Relaxed structures from a DFT study of SiH2OC(CH3)(CHC(CH3)(O)) adsorbed on Si-terminated NiSi2(111)

They can include metastable forms and reference structures, such as a clean host or a free molecule. Learned potentials proposed many of the starting structures, and made any amorphous part.

A slab (C5H9Ni36O2Si73), relaxed in rev-vdW-DF2 with the first 54 atoms held:
125
Lattice="11.5344 0 0 -5.7672 9.9891 0 0 0 27.5" pbc="T T F"
Si 0 2.22 6
Si 3.845 2.22 6
Si 7.69 2.22 6
Si -1.922 5.55 6
Si 1.922 5.55 6
Si 5.767 5.55 6
Si -3.845 8.879 6
Si 0 8.879 6
Si 3.845 8.879 6
Ni 1.922 1.11 6.785
Ni 5.767 1.11 6.785
Ni 9.612 1.11 6.785
Ni 0 4.44 6.785
Ni 3.845 4.44 6.785
Ni 7.69 4.44 6.785
Ni -1.922 7.769 6.785
Ni 1.922 7.769 6.785
Ni 5.767 7.769 6.785
Si 0 0 7.57
Si 3.845 0 7.57
Si 7.69 0 7.57
Si -1.922 3.33 7.57
Si 1.922 3.33 7.57
Si 5.767 3.33 7.57
Si -3.845 6.659 7.57
Si 0 6.659 7.57
Si 3.845 6.659 7.57
Si 1.922 1.11 9.139
Si 5.767 1.11 9.139
Si 9.612 1.11 9.139
Si 0 4.44 9.139
Si 3.845 4.44 9.139
Si 7.69 4.44 9.139
Si -1.922 7.769 9.139
Si 1.922 7.769 9.139
Si 5.767 7.769 9.139
Ni 0 0 9.924
Ni 3.845 0 9.924
Ni 7.69 0 9.924
Ni -1.922 3.33 9.924
Ni 1.922 3.33 9.924
Ni 5.767 3.33 9.924
Ni -3.845 6.659 9.924
Ni 0 6.659 9.924
Ni 3.845 6.659 9.924
Si 0 2.22 10.709
Si 3.845 2.22 10.709
Si 7.69 2.22 10.709
Si -1.922 5.55 10.709
Si 1.922 5.55 10.709
Si 5.767 5.55 10.709
Si -3.845 8.879 10.709
Si 0 8.879 10.709
Si 3.845 8.879 10.709
Si -1.889 3.305 12.272
Si 1.955 3.311 12.277
Si 5.799 3.309 12.278
Si -3.817 6.637 12.28
Si 0.032 6.641 12.283
Si 3.877 6.64 12.278
Si -5.737 9.975 12.272
Si -1.891 9.976 12.279
Si 1.958 9.975 12.269
Ni 0.031 2.197 13.066
Ni 3.879 2.2 13.061
Ni 7.731 2.196 13.057
Ni -1.893 5.511 13.059
Ni 1.954 5.531 13.053
Ni 5.801 5.526 13.062
Ni -3.82 8.865 13.059
Ni 0.047 8.874 13.056
Ni 3.878 8.869 13.051
Si -1.881 7.748 13.736
Si 5.806 1.1 13.849
Si 7.721 4.408 13.846
Si 1.965 7.748 13.837
Si 5.794 7.75 13.832
Si 1.961 1.095 13.857
Si 9.65 1.089 13.87
Si 0.043 4.416 13.856
Si 3.877 4.414 13.853
Si 7.751 2.181 15.442
Si 1.993 5.51 15.449
Si 3.897 8.857 15.433
Si 0.06 2.19 15.453
Si 3.902 2.185 15.468
Si -1.876 5.503 15.464
Si 5.816 5.509 15.455
Si -3.799 8.853 15.472
Si 0.059 8.86 15.467
Ni -1.867 7.732 15.969
Ni 5.828 1.087 16.143
Ni 7.74 4.389 16.146
Ni 1.982 7.736 16.126
Ni 5.803 7.738 16.12
Ni 1.985 1.081 16.155
Ni 9.674 1.078 16.186
Ni 0.06 4.417 16.16
Ni 3.9 4.404 16.164
Si -1.864 3.309 16.901
Si 1.972 3.298 16.898
Si 5.824 3.291 16.893
Si -3.769 6.636 16.85
Si 3.897 6.637 16.881
Si 0.034 6.654 16.88
Si -5.697 9.947 16.901
Si -1.841 9.888 16.941
Si 1.962 9.946 16.9
O -0.268 6.878 18.529
C -1.822 9.576 18.927
Si -3.39 7.148 19.129
H 2.633 1.286 19.269
H 4.375 1.695 19.286
H 2.236 7.336 19.322
C 0.18 7.931 19.294
O -2.92 8.729 19.274
C -0.483 9.102 19.424
C 3.628 0.939 19.575
H -2.447 6.176 19.757
H 6.836 7.118 19.848
C 1.438 7.613 20.034
H 0.025 9.827 20.066
H 1.779 8.458 20.644
H 3.642 0.827 20.671
H 1.271 6.74 20.686

A slab (C5H9Ni36O2Si73), relaxed in rev-vdW-DF2 with the first 54 atoms held:
125
Lattice="11.5344 0 0 -5.7672 9.9891 0 0 0 27.5" pbc="T T F"
Si 0 2.22 6
Si 3.845 2.22 6
Si 7.69 2.22 6
Si -1.922 5.55 6
Si 1.922 5.55 6
Si 5.767 5.55 6
Si -3.845 8.879 6
Si 0 8.879 6
Si 3.845 8.879 6
Ni 1.922 1.11 6.785
Ni 5.767 1.11 6.785
Ni 9.612 1.11 6.785
Ni 0 4.44 6.785
Ni 3.845 4.44 6.785
Ni 7.69 4.44 6.785
Ni -1.922 7.769 6.785
Ni 1.922 7.769 6.785
Ni 5.767 7.769 6.785
Si 0 0 7.57
Si 3.845 0 7.57
Si 7.69 0 7.57
Si -1.922 3.33 7.57
Si 1.922 3.33 7.57
Si 5.767 3.33 7.57
Si -3.845 6.659 7.57
Si 0 6.659 7.57
Si 3.845 6.659 7.57
Si 1.922 1.11 9.139
Si 5.767 1.11 9.139
Si 9.612 1.11 9.139
Si 0 4.44 9.139
Si 3.845 4.44 9.139
Si 7.69 4.44 9.139
Si -1.922 7.769 9.139
Si 1.922 7.769 9.139
Si 5.767 7.769 9.139
Ni 0 0 9.924
Ni 3.845 0 9.924
Ni 7.69 0 9.924
Ni -1.922 3.33 9.924
Ni 1.922 3.33 9.924
Ni 5.767 3.33 9.924
Ni -3.845 6.659 9.924
Ni 0 6.659 9.924
Ni 3.845 6.659 9.924
Si 0 2.22 10.709
Si 3.845 2.22 10.709
Si 7.69 2.22 10.709
Si -1.922 5.55 10.709
Si 1.922 5.55 10.709
Si 5.767 5.55 10.709
Si -3.845 8.879 10.709
Si 0 8.879 10.709
Si 3.845 8.879 10.709
Si -1.891 3.314 12.277
Si 1.955 3.318 12.267
Si 5.796 3.321 12.282
Si -3.809 6.644 12.282
Si 0.045 6.63 12.279
Si 3.883 6.633 12.282
Si -5.738 9.969 12.278
Si -1.896 9.981 12.274
Si 1.952 9.966 12.282
Ni 0.04 2.203 13.04
Ni 0.022 8.852 13.036
Ni 3.866 2.221 13.054
Ni 7.72 2.199 13.055
Ni -1.877 5.529 13.056
Ni 1.978 5.517 13.088
Ni 5.806 5.533 13.06
Ni 3.876 8.849 13.061
Ni -3.81 8.873 13.055
Si 5.79 1.093 13.794
Si 9.655 1.092 13.809
Si 1.949 7.748 13.82
Si 5.808 7.749 13.848
Si 1.96 1.105 13.861
Si 0.046 4.414 13.871
Si 3.909 4.422 13.929
Si 7.731 4.42 13.854
Si -1.895 7.745 13.852
Si 0.066 2.196 15.421
Si -1.855 5.506 15.445
Si 0.026 8.834 15.43
Si -3.788 8.862 15.444
Si 3.897 2.213 15.462
Si 7.735 2.183 15.467
Si 2.019 5.514 15.503
Si 5.842 5.52 15.491
Si 3.898 8.83 15.471
Ni 5.788 1.062 16.041
Ni 9.686 1.078 16.073
Ni 7.762 4.396 16.15
Ni 1.942 7.747 16.09
Ni 5.837 7.748 16.138
Ni 1.974 1.099 16.166
Ni 0.077 4.397 16.183
Ni -1.888 7.722 16.157
Ni 3.958 4.411 16.255
Si 7.729 0.002 16.873
Si -1.864 3.268 16.884
Si 2.015 3.311 16.927
Si -3.798 6.62 16.898
Si 0.058 6.645 16.885
Si -5.725 9.972 16.881
Si -1.857 9.966 16.874
Si 5.893 3.22 17.037
Si 3.891 6.692 16.981
O 6.171 2.742 18.648
C 7.786 0.067 18.847
H 0.419 8.57 19.041
Si 3.39 7.564 19.156
O 3.138 9.215 19.221
H 5.682 0.273 19.32
C 8.104 1.456 19.337
C 7.386 2.606 19.295
H 7.841 4.701 19.341
C 0.725 9.537 19.471
H 2.207 6.804 19.678
H 9.052 1.513 19.879
C 7.785 3.844 20.034
H 4.562 7.39 20.066
H 8.753 3.726 20.536
H 0.881 9.405 20.554
H 7.015 4.085 20.785

A slab (C5H9Ni36O2Si73), relaxed in rev-vdW-DF2 with the first 54 atoms held:
125
Lattice="11.5344 0 0 -5.7672 9.9891 0 0 0 27.5" pbc="T T F"
Si 0 2.22 6
Si 3.845 2.22 6
Si 7.69 2.22 6
Si -1.922 5.55 6
Si 1.922 5.55 6
Si 5.767 5.55 6
Si -3.845 8.879 6
Si 0 8.879 6
Si 3.845 8.879 6
Ni 1.922 1.11 6.785
Ni 5.767 1.11 6.785
Ni 9.612 1.11 6.785
Ni 0 4.44 6.785
Ni 3.845 4.44 6.785
Ni 7.69 4.44 6.785
Ni -1.922 7.769 6.785
Ni 1.922 7.769 6.785
Ni 5.767 7.769 6.785
Si 0 0 7.57
Si 3.845 0 7.57
Si 7.69 0 7.57
Si -1.922 3.33 7.57
Si 1.922 3.33 7.57
Si 5.767 3.33 7.57
Si -3.845 6.659 7.57
Si 0 6.659 7.57
Si 3.845 6.659 7.57
Si 1.922 1.11 9.139
Si 5.767 1.11 9.139
Si 9.612 1.11 9.139
Si 0 4.44 9.139
Si 3.845 4.44 9.139
Si 7.69 4.44 9.139
Si -1.922 7.769 9.139
Si 1.922 7.769 9.139
Si 5.767 7.769 9.139
Ni 0 0 9.924
Ni 3.845 0 9.924
Ni 7.69 0 9.924
Ni -1.922 3.33 9.924
Ni 1.922 3.33 9.924
Ni 5.767 3.33 9.924
Ni -3.845 6.659 9.924
Ni 0 6.659 9.924
Ni 3.845 6.659 9.924
Si 0 2.22 10.709
Si 3.845 2.22 10.709
Si 7.69 2.22 10.709
Si -1.922 5.55 10.709
Si 1.922 5.55 10.709
Si 5.767 5.55 10.709
Si -3.845 8.879 10.709
Si 0 8.879 10.709
Si 3.845 8.879 10.709
Si -1.89 3.31 12.282
Si 1.958 3.311 12.281
Si 5.795 3.309 12.281
Si -3.817 6.644 12.28
Si 0.036 6.643 12.28
Si 3.877 6.651 12.273
Si -5.735 9.97 12.269
Si -1.89 9.968 12.283
Si 1.959 9.965 12.272
Ni 0.031 2.191 13.044
Ni 7.728 2.184 13.042
Ni 5.791 5.542 13.048
Ni 3.877 2.194 13.06
Ni -1.886 5.538 13.062
Ni 1.964 5.54 13.053
Ni -3.822 8.86 13.056
Ni 0.046 8.856 13.062
Ni 3.886 8.869 13.073
Si 0.041 4.413 13.805
Si 7.716 4.412 13.792
Si -1.891 7.762 13.81
Si 1.954 1.088 13.86
Si 5.807 1.091 13.861
Si 9.649 1.099 13.884
Si 3.885 4.416 13.856
Si 5.805 7.748 13.876
Si 1.97 7.753 13.858
Si 0.068 2.177 15.444
Si 7.739 2.179 15.447
Si 1.995 5.516 15.447
Si 3.906 2.183 15.45
Si -1.872 5.519 15.476
Si 5.812 5.525 15.461
Si -3.8 8.843 15.471
Si 0.063 8.837 15.464
Si 3.912 8.862 15.459
Ni 7.718 4.393 16.037
Ni 0.073 4.389 16.066
Ni -1.878 7.753 16.074
Ni 1.982 1.078 16.163
Ni 5.825 1.068 16.166
Ni 9.672 1.109 16.198
Ni 3.899 4.398 16.164
Ni 1.998 7.738 16.158
Ni 5.829 7.736 16.182
Si 1.957 3.305 16.895
Si 5.842 3.308 16.895
Si -1.869 3.39 16.943
Si 0.041 6.601 16.876
Si 3.904 6.624 16.897
Si -1.874 9.938 16.896
Si -5.716 9.969 16.903
Si 1.984 9.96 16.893
Si -3.741 6.571 16.99
O -1.921 3.9 18.567
C -3.477 6.479 19.006
H 7.914 1.895 19.219
Si -0.579 6.726 19.159
H -4.303 8.48 19.24
C 8.486 3.954 19.356
O -2.195 6.997 19.352
H 6.022 7.175 19.381
C 7.795 5.099 19.536
C 7.057 7.462 19.617
H 0.053 7.97 19.7
H -0.099 5.537 19.926
C 8.131 2.652 19.994
H 6.92 5.017 20.187
H 8.981 2.271 20.581
H 7.254 2.748 20.646
H 7.189 7.468 20.712
